Relaxed structures from a DFT study of the aqueous cleavage of the Sn-O bond of Sn(OH)3-OSn(OH)3 (a cluster model of SnO2) by H2O2 (keeping its O-O bond); 3 further explicit waters

They can include metastable forms and fragments. Learned potentials proposed many of the starting structures.

The reactants' complex (14 H, 12 O and 2 Sn atoms, singlet), relaxed in B3LYP-D4 in a continuum of water:
28
pbc="F F F"
O 3.333 2.472 -0.888
Sn 1.453 2.06 -0.238
O 0.904 3.905 0.301
O 0.751 1.27 -1.96
O -0.474 1.51 0.516
Sn -1.574 -0.296 0.732
O -3.284 0.488 0.006
O -0.847 -0.655 -1.301
O -2.095 -2.284 0.731
O 0.035 -3.596 0.045
O 0.268 -3.141 -1.3
O 2.141 0.719 1.104
O 0.352 -1.109 1.429
O -2.085 0.169 2.626
H 3.324 3.155 -1.578
H 1.639 4.526 0.165
H 1.464 1.115 -2.601
H 1.136 -0.474 1.313
H -0.423 -1.545 -1.403
H -2.908 -2.431 0.222
H -0.199 0.042 -1.649
H -1.397 -0.108 3.249
H -0.873 2.22 1.045
H -0.875 -3.199 0.265
H -3.284 0.475 -0.964
H -0.145 -3.831 -1.851
H 0.582 -1.967 1.013
H 3.08 0.51 0.971

The products' complex (14 H, 12 O and 2 Sn atoms, singlet), relaxed in B3LYP-D4 in a continuum of water:
28
pbc="F F F"
O -0.349 -3.942 0.263
Sn 0.623 -2.293 -0.296
O 1.771 -1.209 0.969
O 0.03 -1.271 -1.929
O -1.008 -1.282 0.707
Sn -0.185 2.311 0.836
O 0.829 3.946 1.326
O -1.959 3.23 1.107
O 1.714 1.306 0.359
O -0.683 1.91 -1.13
O 0.374 1.352 -1.938
O 2.134 -3.344 -1.157
O -2.668 -0.008 -0.903
O -0.405 0.816 2.172
H 0.136 -4.73 -0.033
H 2.688 -1.531 0.958
H 0.468 -1.62 -2.724
H 1.787 3.79 1.28
H -2.695 2.632 0.898
H 1.701 1.273 -0.626
H -3.418 0.389 -0.435
H -1.157 0.999 2.761
H -0.739 -0.538 1.332
H -1.69 -0.866 0.092
H 1.754 0.327 0.647
H 0.188 0.362 -1.926
H -2.05 0.741 -1.083
H 2.809 -2.753 -1.527

An intermediate (14 H, 12 O and 2 Sn atoms, singlet), relaxed in B3LYP-D4 in a continuum of water:
28
pbc="F F F"
O -0.98 -3.514 1.246
Sn -0.736 -1.523 0.973
O 1.01 -1.195 2.015
O -2.084 -1.037 2.4
O -0.591 0.566 0.476
Sn 0.862 1.848 -0.38
O 2.438 2.787 -1.214
O 2.243 0.546 0.681
O -0.478 2.464 -1.8
O 1.159 0.147 -1.874
O 0.329 0.31 -3.044
O 0.315 -1.891 -0.764
O -2.546 -1.432 -0.44
O 0.569 3.141 1.134
H -1.558 -3.683 2.007
H 1.515 -2.015 2.136
H -1.995 -0.107 2.662
H -2.459 -1.956 -1.255
H 1.812 -0.182 1.293
H -1.392 2.436 -1.474
H 2.911 1.027 1.198
H 1.098 3.945 1.001
H -1.471 0.977 0.451
H 0.793 -0.762 -1.436
H 2.923 2.195 -1.81
H -0.182 1.136 -2.79
H -3.381 -1.714 -0.028
H -0.125 -2.515 -1.363

An intermediate (14 H, 12 O and 2 Sn atoms, singlet), relaxed in B3LYP-D4 in a continuum of water:
28
pbc="F F F"
O 0.944 2.05 0.795
Sn 2.089 0.83 -0.341
O 1.246 0.049 -2
O 3.694 -0.033 0.483
O 0.986 -0.689 0.68
Sn -1.074 -1.183 0.793
O -1.41 0.975 0.993
O -1.154 -0.745 -1.37
O -1.006 -1.382 2.803
O -0.555 -3.134 0.266
O 0.839 -3.399 0.568
O 3.023 2.282 -1.41
O -2.801 1.445 -1.307
O -3.051 -1.498 0.574
H 1.023 2.977 0.519
H 4.505 0.376 0.139
H -0.252 -0.442 -1.716
H -0.541 1.497 0.946
H -1.781 -0.003 -1.556
H -0.127 -1.152 3.141
H -3.764 1.323 -1.308
H -3.447 -1.744 1.425
H 1.434 -1.561 0.66
H 1.407 0.589 -2.791
H -1.974 1.312 0.251
H 0.8 -3.807 1.452
H -2.638 2.234 -1.848
H 3.582 2.833 -0.839
